Relaxed crystal structures

TiS2 (P-3m1), relaxed in vdW-DF-cx:
{"group": "P-3m1", "cell": {"a": 3.366, "c": 5.606}, "sites": [["Ti", "1a", 0, 0, 0], ["S", "2d", "1/3", "2/3", 0.2546]]}

NaTi2S4 (R3m), relaxed in vdW-DF-cx:
{"group": "R3m", "cell": {"a": 3.426, "c": 37.82}, "sites": [["Na", "3a", 0, 0, 0], ["Ti", "3a", 0, 0, 0.4251], ["Ti", "3a", 0, 0, 0.2416], ["S", "3a", 0, 0, 0.7192], ["S", "3a", 0, 0, 0.6142], ["S", "3a", 0, 0, 0.1281], ["S", "3a", 0, 0, 0.8719]]}

AgTi2S4 (P3m1), relaxed in vdW-DF-cx:
{"group": "P3m1", "cell": {"a": 3.391, "c": 12.509}, "sites": [["Ag", "1b", "1/3", "2/3", 0.5], ["Ti", "1b", "1/3", "2/3", 0.2323], ["Ti", "1c", "2/3", "1/3", 0.779], ["S", "1a", 0, 0, 0.1209], ["S", "1c", "2/3", "1/3", 0.3519], ["S", "1a", 0, 0, 0.6579], ["S", "1b", "1/3", "2/3", 0.8894]]}

LiTi2S4 (P3m1), relaxed in vdW-DF-cx:
{"group": "P3m1", "cell": {"a": 3.389, "c": 11.936}, "sites": [["Li", "1b", "1/3", "2/3", 0.5], ["Ti", "1b", "1/3", "2/3", 0.237], ["Ti", "1c", "2/3", "1/3", 0.7599], ["S", "1a", 0, 0, 0.1202], ["S", "1c", "2/3", "1/3", 0.363], ["S", "1a", 0, 0, 0.6339], ["S", "1b", "1/3", "2/3", 0.8765]]}

MgTi2S4 (P3m1), relaxed in vdW-DF-cx:
{"group": "P3m1", "cell": {"a": 3.432, "c": 11.973}, "sites": [["Mg", "1b", "1/3", "2/3", 0.503], ["Ti", "1b", "1/3", "2/3", 0.2357], ["Ti", "1c", "2/3", "1/3", 0.768], ["S", "1a", 0, 0, 0.1228], ["S", "1c", "2/3", "1/3", 0.3688], ["S", "1a", 0, 0, 0.6341], ["S", "1b", "1/3", "2/3", 0.8803]]}

LiTi2S4 (P-3m1), relaxed in vdW-DF-cx:
{"group": "P-3m1", "cell": {"a": 3.383, "c": 11.803}, "sites": [["Li", "1b", 0, 0, 0.5], ["Ti", "2c", 0, 0, 0.2346], ["S", "2d", "1/3", "2/3", 0.3623], ["S", "2d", "1/3", "2/3", 0.8835]]}

LiTi2S4 (P3m1), relaxed in r2SCAN+rVV10:
{"group": "P3m1", "cell": {"a": 3.421, "c": 11.989}, "sites": [["Li", "1b", "1/3", "2/3", 0.5], ["Ti", "1b", "1/3", "2/3", 0.2389], ["Ti", "1c", "2/3", "1/3", 0.7578], ["S", "1a", 0, 0, 0.1243], ["S", "1c", "2/3", "1/3", 0.364], ["S", "1a", 0, 0, 0.6328], ["S", "1b", "1/3", "2/3", 0.8722]]}
